Relaxed point defects in Y3Ni2In (Amm2)

Each is one defect in a periodic cell, named by the atoms that it adds and removes. Nearby atoms may have rearranged, and its site needn't be the most stable one. Unless it was free, the lattice is the bulk crystal's, which may come from another functional.

One interstitial H atom (HIn2Ni4Y6), relaxed in PBE with the lattice free:
13
Lattice="-3.9382 -3.749 -0.0007 3.9382 -3.749 -0.0007 0 -1.8729 9.3093" pbc="T T T"
Ni -1.913 -5.625 0.584
Ni 1.9 -5.625 0.584
Ni -0.007 -5.641 2.046
Ni -0.007 -1.86 2.012
Y -1.952 -3.75 2.942
Y 1.938 -3.75 2.942
In -0.007 -5.681 4.878
In -0.007 -1.822 4.872
Y -1.913 -3.75 6.737
Y 1.9 -3.75 6.737
H -0.007 -3.75 7.75
Y -0.007 -5.565 9.125
Y -0.007 -1.932 9.123
